Relaxed structures from a DFT study of the etch step *PtCl + *Cl → PtCl2(g) (the Pt is an adatom, and takes Cl from the terrace) on Pt(111) with 0.9 Cl per nm² on its terrace

They can include metastable forms and reference structures, such as a clean host or a free molecule. Learned potentials proposed many of the starting structures, and made any amorphous part.

A slab (2 Cl and 65 Pt atoms), relaxed in r2SCAN+rVV10 with the first 32 atoms held:
67
Lattice="11.1024 0 0 -5.5512 9.615 0 0 0 22.5" pbc="T T F"
Pt 0 1.603 6
Pt 2.776 1.603 6
Pt 5.551 1.603 6
Pt 8.327 1.603 6
Pt -1.388 4.006 6
Pt 1.388 4.006 6
Pt 4.163 4.006 6
Pt 6.939 4.006 6
Pt -2.776 6.41 6
Pt 0 6.41 6
Pt 2.776 6.41 6
Pt 5.551 6.41 6
Pt -4.163 8.814 6
Pt -1.388 8.814 6
Pt 1.388 8.814 6
Pt 4.163 8.814 6
Pt 1.388 0.801 8.266
Pt 4.163 0.801 8.266
Pt 6.939 0.801 8.266
Pt 9.715 0.801 8.266
Pt 0 3.205 8.266
Pt 2.776 3.205 8.266
Pt 5.551 3.205 8.266
Pt 8.327 3.205 8.266
Pt -1.388 5.609 8.266
Pt 1.388 5.609 8.266
Pt 4.163 5.609 8.266
Pt 6.939 5.609 8.266
Pt -2.776 8.012 8.266
Pt 0 8.012 8.266
Pt 2.776 8.012 8.266
Pt 5.551 8.012 8.266
Pt 11.091 -0.001 10.511
Pt 4.157 2.408 10.5
Pt 6.944 2.381 10.546
Pt 9.698 2.395 10.514
Pt 0.012 4.789 10.548
Pt 2.767 4.793 10.52
Pt 5.539 4.817 10.51
Pt 8.313 4.802 10.5
Pt -1.422 7.194 10.495
Pt 1.379 7.193 10.503
Pt 6.901 7.184 10.533
Pt -2.801 9.602 10.492
Pt -0.039 9.599 10.48
Pt 2.762 9.602 10.515
Pt 1.356 2.402 10.585
Pt 4.166 7.224 10.555
Pt 4.171 3.839 12.729
Pt 2.596 6.465 12.744
Pt 2.78 1.513 12.799
Pt 5.487 1.512 12.797
Pt 0.06 1.633 12.791
Pt 8.193 1.636 12.799
Pt -1.454 4.017 12.776
Pt 6.894 4.02 12.801
Pt -2.814 6.389 12.828
Pt -0.116 6.418 12.803
Pt 4.139 8.685 12.781
Pt -4.166 8.767 12.783
Pt -1.452 8.762 12.817
Pt 1.273 8.81 12.758
Pt 1.347 4.038 12.922
Pt 5.572 6.373 12.924
Cl 9.686 0.783 14.574
Pt 3.886 5.432 14.668
Cl 1.924 4.318 15.314

A slab (2 Cl and 65 Pt atoms), relaxed in r2SCAN+rVV10 with the first 32 atoms held:
67
Lattice="11.1024 0 0 -5.5512 9.615 0 0 0 22.5" pbc="T T F"
Pt 0 1.603 6
Pt 2.776 1.603 6
Pt 5.551 1.603 6
Pt 8.327 1.603 6
Pt -1.388 4.006 6
Pt 1.388 4.006 6
Pt 4.163 4.006 6
Pt 6.939 4.006 6
Pt -2.776 6.41 6
Pt 0 6.41 6
Pt 2.776 6.41 6
Pt 5.551 6.41 6
Pt -4.163 8.814 6
Pt -1.388 8.814 6
Pt 1.388 8.814 6
Pt 4.163 8.814 6
Pt 1.388 0.801 8.266
Pt 4.163 0.801 8.266
Pt 6.939 0.801 8.266
Pt 9.715 0.801 8.266
Pt 0 3.205 8.266
Pt 2.776 3.205 8.266
Pt 5.551 3.205 8.266
Pt 8.327 3.205 8.266
Pt -1.388 5.609 8.266
Pt 1.388 5.609 8.266
Pt 4.163 5.609 8.266
Pt 6.939 5.609 8.266
Pt -2.776 8.012 8.266
Pt 0 8.012 8.266
Pt 2.776 8.012 8.266
Pt 5.551 8.012 8.266
Pt 8.333 0.005 10.502
Pt 1.382 2.403 10.503
Pt 4.182 2.418 10.537
Pt 6.955 2.394 10.505
Pt 9.714 2.396 10.502
Pt -2.773 4.827 10.545
Pt -0.006 4.812 10.511
Pt 2.786 4.801 10.521
Pt 5.548 4.784 10.537
Pt -4.135 7.199 10.499
Pt -1.356 7.193 10.544
Pt 1.382 7.214 10.511
Pt 4.161 7.217 10.503
Pt -5.503 9.587 10.527
Pt -2.751 9.596 10.499
Pt -0.015 9.603 10.545
Pt 2.816 1.568 12.749
Pt 1.37 3.851 12.723
Pt 5.601 6.392 12.75
Pt 2.901 6.503 12.724
Pt -0.042 1.574 12.805
Pt 5.619 1.608 12.819
Pt 8.336 1.597 12.837
Pt -1.364 3.94 12.813
Pt 6.968 3.944 12.819
Pt -2.737 6.277 12.806
Pt -4.224 8.848 12.789
Pt -1.253 8.847 12.807
Pt 1.458 8.826 12.813
Pt 4.167 8.864 12.806
Pt 4.199 3.985 12.904
Pt 0.059 6.376 12.866
Cl -2.765 8.006 14.583
Pt 1.71 5.422 14.672
Cl 3.651 4.302 15.322

A slab (2 Cl and 65 Pt atoms), relaxed in r2SCAN+rVV10 with the first 32 atoms held:
67
Lattice="11.1024 0 0 -5.5512 9.615 0 0 0 22.5" pbc="T T F"
Pt 0 1.603 6
Pt 2.776 1.603 6
Pt 5.551 1.603 6
Pt 8.327 1.603 6
Pt -1.388 4.006 6
Pt 1.388 4.006 6
Pt 4.163 4.006 6
Pt 6.939 4.006 6
Pt -2.776 6.41 6
Pt 0 6.41 6
Pt 2.776 6.41 6
Pt 5.551 6.41 6
Pt -4.163 8.814 6
Pt -1.388 8.814 6
Pt 1.388 8.814 6
Pt 4.163 8.814 6
Pt 1.388 0.801 8.266
Pt 4.163 0.801 8.266
Pt 6.939 0.801 8.266
Pt 9.715 0.801 8.266
Pt 0 3.205 8.266
Pt 2.776 3.205 8.266
Pt 5.551 3.205 8.266
Pt 8.327 3.205 8.266
Pt -1.388 5.609 8.266
Pt 1.388 5.609 8.266
Pt 4.163 5.609 8.266
Pt 6.939 5.609 8.266
Pt -2.776 8.012 8.266
Pt 0 8.012 8.266
Pt 2.776 8.012 8.266
Pt 5.551 8.012 8.266
Pt 0.003 0 10.513
Pt 2.784 0.004 10.493
Pt 5.543 0.005 10.493
Pt 8.325 0 10.513
Pt -1.387 2.403 10.513
Pt 1.367 2.39 10.546
Pt 4.163 2.435 10.522
Pt 6.96 2.39 10.545
Pt 0.004 4.811 10.503
Pt 2.782 4.806 10.51
Pt 5.545 4.806 10.51
Pt 8.323 4.811 10.503
Pt -1.387 7.216 10.499
Pt 1.41 7.191 10.525
Pt 6.918 7.191 10.525
Pt 4.164 7.233 10.555
Pt 2.812 1.58 12.805
Pt 5.517 1.58 12.806
Pt 0.099 1.662 12.798
Pt 8.229 1.662 12.796
Pt 4.164 3.943 12.822
Pt -1.387 4.036 12.77
Pt 1.397 4.04 12.797
Pt 6.932 4.04 12.797
Pt -2.736 6.416 12.808
Pt -0.037 6.416 12.807
Pt 2.682 6.417 12.831
Pt 5.648 6.418 12.832
Pt 4.165 8.708 12.775
Pt -4.104 8.816 12.766
Pt -1.386 8.804 12.813
Pt 1.331 8.816 12.765
Cl 9.718 0.792 14.559
Pt 4.165 5.611 14.744
Cl 4.17 5.726 16.935

A molecule (2 Cl and 1 Pt atoms, net moment 2 μB), relaxed in r2SCAN+rVV10:
3
pbc="F F F"
Pt 0 0 0
Cl 0.03 -2.146 0.043
Cl -0.03 2.146 -0.043

A slab (2 Cl and 65 Pt atoms), relaxed in r2SCAN+rVV10 with the first 32 atoms held:
67
Lattice="11.1024 0 0 -5.5512 9.615 0 0 0 22.5" pbc="T T F"
Pt 0 1.603 6
Pt 2.776 1.603 6
Pt 5.551 1.603 6
Pt 8.327 1.603 6
Pt -1.388 4.006 6
Pt 1.388 4.006 6
Pt 4.163 4.006 6
Pt 6.939 4.006 6
Pt -2.776 6.41 6
Pt 0 6.41 6
Pt 2.776 6.41 6
Pt 5.551 6.41 6
Pt -4.163 8.814 6
Pt -1.388 8.814 6
Pt 1.388 8.814 6
Pt 4.163 8.814 6
Pt 1.388 0.801 8.266
Pt 4.163 0.801 8.266
Pt 6.939 0.801 8.266
Pt 9.715 0.801 8.266
Pt 0 3.205 8.266
Pt 2.776 3.205 8.266
Pt 5.551 3.205 8.266
Pt 8.327 3.205 8.266
Pt -1.388 5.609 8.266
Pt 1.388 5.609 8.266
Pt 4.163 5.609 8.266
Pt 6.939 5.609 8.266
Pt -2.776 8.012 8.266
Pt 0 8.012 8.266
Pt 2.776 8.012 8.266
Pt 5.551 8.012 8.266
Pt 0.003 0.017 10.498
Pt 2.776 0.037 10.521
Pt 5.549 0.018 10.499
Pt 8.327 0.027 10.505
Pt -1.39 2.429 10.502
Pt 1.397 2.423 10.528
Pt 4.156 2.423 10.528
Pt 6.942 2.429 10.502
Pt -2.775 4.833 10.503
Pt 0.019 4.81 10.533
Pt 2.776 4.829 10.532
Pt 5.533 4.81 10.533
Pt -4.161 7.227 10.491
Pt -1.389 7.227 10.491
Pt 1.396 7.227 10.525
Pt 4.155 7.227 10.525
Pt 2.777 1.571 12.82
Pt -0.025 1.655 12.771
Pt 5.579 1.655 12.772
Pt 8.328 1.661 12.803
Pt -1.418 4.062 12.801
Pt 1.316 4.094 12.811
Pt 4.237 4.095 12.81
Pt 6.972 4.062 12.802
Pt -2.774 6.461 12.804
Pt -0.038 6.485 12.783
Pt 2.777 6.545 12.828
Pt 5.593 6.485 12.783
Pt -4.176 8.831 12.784
Pt -1.373 8.832 12.784
Pt 1.378 8.905 12.79
Pt 4.176 8.905 12.79
Pt 2.777 4.016 15.025
Cl 2.778 1.763 15.198
Cl 2.774 6.273 15.202

A slab (2 Cl and 65 Pt atoms), relaxed in r2SCAN+rVV10 with the first 32 atoms held:
67
Lattice="11.1024 0 0 -5.5512 9.615 0 0 0 22.5" pbc="T T F"
Pt 0 1.603 6
Pt 2.776 1.603 6
Pt 5.551 1.603 6
Pt 8.327 1.603 6
Pt -1.388 4.006 6
Pt 1.388 4.006 6
Pt 4.163 4.006 6
Pt 6.939 4.006 6
Pt -2.776 6.41 6
Pt 0 6.41 6
Pt 2.776 6.41 6
Pt 5.551 6.41 6
Pt -4.163 8.814 6
Pt -1.388 8.814 6
Pt 1.388 8.814 6
Pt 4.163 8.814 6
Pt 1.388 0.801 8.266
Pt 4.163 0.801 8.266
Pt 6.939 0.801 8.266
Pt 9.715 0.801 8.266
Pt 0 3.205 8.266
Pt 2.776 3.205 8.266
Pt 5.551 3.205 8.266
Pt 8.327 3.205 8.266
Pt -1.388 5.609 8.266
Pt 1.388 5.609 8.266
Pt 4.163 5.609 8.266
Pt 6.939 5.609 8.266
Pt -2.776 8.012 8.266
Pt 0 8.012 8.266
Pt 2.776 8.012 8.266
Pt 5.551 8.012 8.266
Pt 2.778 0.012 10.525
Pt 8.331 0.003 10.513
Pt 1.389 2.405 10.515
Pt 4.159 2.387 10.513
Pt 6.922 2.396 10.549
Pt 9.711 2.405 10.508
Pt -2.754 4.818 10.487
Pt 0.012 4.805 10.525
Pt 2.758 4.814 10.513
Pt 5.568 4.818 10.474
Pt -4.144 7.226 10.487
Pt -1.364 7.226 10.494
Pt 4.148 7.202 10.549
Pt 5.55 9.612 10.508
Pt 5.562 0.021 10.559
Pt 1.411 7.212 10.559
Pt 4.333 4.106 12.635
Pt 2.741 1.528 12.809
Pt -0.008 1.6 12.798
Pt 8.345 1.6 12.804
Pt -1.399 4.01 12.802
Pt 1.304 4.017 12.809
Pt 7.026 4.042 12.776
Pt -2.746 6.428 12.796
Pt -0.02 6.427 12.804
Pt 5.624 6.47 12.776
Pt -4.167 8.804 12.803
Pt -1.385 8.79 12.803
Pt 1.401 8.824 12.815
Pt 4.169 8.833 12.803
Pt 5.543 1.612 12.921
Pt 2.779 6.401 12.921
Pt 3.009 3.342 14.643
Cl 4.941 2.051 15.25
Cl 2.856 5.659 15.252

A slab (2 Cl and 65 Pt atoms), relaxed in r2SCAN+rVV10 with the first 32 atoms held:
67
Lattice="11.1024 0 0 -5.5512 9.615 0 0 0 22.5" pbc="T T F"
Pt 0 1.603 6
Pt 2.776 1.603 6
Pt 5.551 1.603 6
Pt 8.327 1.603 6
Pt -1.388 4.006 6
Pt 1.388 4.006 6
Pt 4.163 4.006 6
Pt 6.939 4.006 6
Pt -2.776 6.41 6
Pt 0 6.41 6
Pt 2.776 6.41 6
Pt 5.551 6.41 6
Pt -4.163 8.814 6
Pt -1.388 8.814 6
Pt 1.388 8.814 6
Pt 4.163 8.814 6
Pt 1.388 0.801 8.266
Pt 4.163 0.801 8.266
Pt 6.939 0.801 8.266
Pt 9.715 0.801 8.266
Pt 0 3.205 8.266
Pt 2.776 3.205 8.266
Pt 5.551 3.205 8.266
Pt 8.327 3.205 8.266
Pt -1.388 5.609 8.266
Pt 1.388 5.609 8.266
Pt 4.163 5.609 8.266
Pt 6.939 5.609 8.266
Pt -2.776 8.012 8.266
Pt 0 8.012 8.266
Pt 2.776 8.012 8.266
Pt 5.551 8.012 8.266
Pt 0.017 0.013 10.487
Pt 2.797 0.013 10.493
Pt 1.388 2.414 10.525
Pt 6.94 2.405 10.513
Pt 9.711 2.399 10.508
Pt -0.002 4.806 10.513
Pt 2.769 4.789 10.513
Pt 5.532 4.798 10.548
Pt 8.32 4.807 10.508
Pt -4.144 7.22 10.487
Pt -1.379 7.206 10.525
Pt 1.368 7.215 10.513
Pt 4.178 7.22 10.475
Pt 2.757 9.603 10.548
Pt 4.171 2.422 10.557
Pt 0.02 9.612 10.557
Pt 2.942 6.506 12.637
Pt -0.01 1.588 12.803
Pt 2.772 1.576 12.801
Pt 5.558 1.607 12.812
Pt 8.326 1.617 12.803
Pt 1.346 3.929 12.808
Pt -1.403 3.998 12.799
Pt 6.951 3.999 12.803
Pt -2.793 6.409 12.803
Pt -0.088 6.413 12.808
Pt 5.633 6.441 12.775
Pt -4.14 8.828 12.795
Pt -1.413 8.825 12.802
Pt 4.23 8.869 12.776
Pt 4.149 4.012 12.921
Pt 1.385 8.799 12.921
Pt 1.618 5.741 14.645
Cl 3.536 4.434 15.25
Cl 1.446 8.058 15.25
